Monoclinic Y2TeSe2 from first principles

Y2TeSe2 was derived from Sc2SSe2 (C2/m; itself a constructed crystal) by replacing Sc by Y, then replacing S by Te.

We optimised the atoms and lattice with plane-wave HSE06 in VASP, keeping the symmetry. We then ran G0W0@r2SCAN (VASP) on the result. For comparison we relaxed it with r2SCAN (VASP).

Computing times, on virtual CPUs of a shared AMD EPYC server
Method | k-points | One run
HSE06 (VASP) | 3×3×3 | not given
r2SCAN (VASP) | 5×5×4 | not given
GLLB-SC (GPAW) | 5×5×4 | 4.3 min on 6 CPUs
mBEEF (VASP) | 5×5×4 | not given
PBEsol0 (VASP) | 3×3×2 | not given
G0W0@r2SCAN (VASP) | 3×3×2 | not given
evGW@r2SCAN (VASP) | 2×2×2 | not given
One run is the wall time to compute the 10-atom cell from scratch, at fixed geometry with those k-points, plus any analysis of its bands, orbitals and charges, which differs between methods. Semilocal runs correct the energies, forces and stresses of HSE06 (VASP) for a coarse k-mesh, and a single run's time leaves them out.

The G0W0@r2SCAN k-mesh misses a band edge, which was reached by a step of 0.32 eV along the r2SCAN bands. Spin-orbit coupling is left out of the properties listed below, though the crystal holds Te. The HSE06 k-mesh is coarse, which can put its gap about 0.05 eV off.

Property | Method and value
Band gap (eV) | HSE06 gives 1.34, G0W0@r2SCAN gives 1.79, r2SCAN gives 1.01
Formation energy (eV/atom) | HSE06 gives −2.012, r2SCAN gives −2.039
Volume per atom (Å³) | HSE06 gives 30.94, r2SCAN gives 31.15
Harmonic-mean electron mass (m_e) | r2SCAN gives 0.382

In HSE06 the gap is indirect; the valence edge is mainly Te p. evGW@r2SCAN tends to overestimate gaps. The self-consistent evGW@r2SCAN in the program VASP gives a band gap of 1.99 eV. Local-orbital LDA in the program SIESTA disagrees on the band gap, giving 0.28 eV. PBEsol in the program GPAW disagrees on the band gap, giving 0.41 eV.

At 0 K, the machine-learned potential PET-MAD-S 1.6 finds no imaginary vibration in a supercell of 80 atoms.

The crystal is monoclinic (C2/m). Its primitive cell in POSCAR format:
Y2TeSe2
1.0
3.6683 -6.197 -0.1626
3.6683 6.197 -0.1626
-2.4944 0 6.9166
Te Y Se
2 4 4
Direct
0.2363 0.2363 0.7312
0.7637 0.7637 0.2688
0 0 0
0.5 0.5 0.5
0.6739 0.3261 0
0.3261 0.6739 0
0.1015 0.4229 0.2302
0.8985 0.5771 0.7698
0.5771 0.8985 0.7698
0.4229 0.1015 0.2302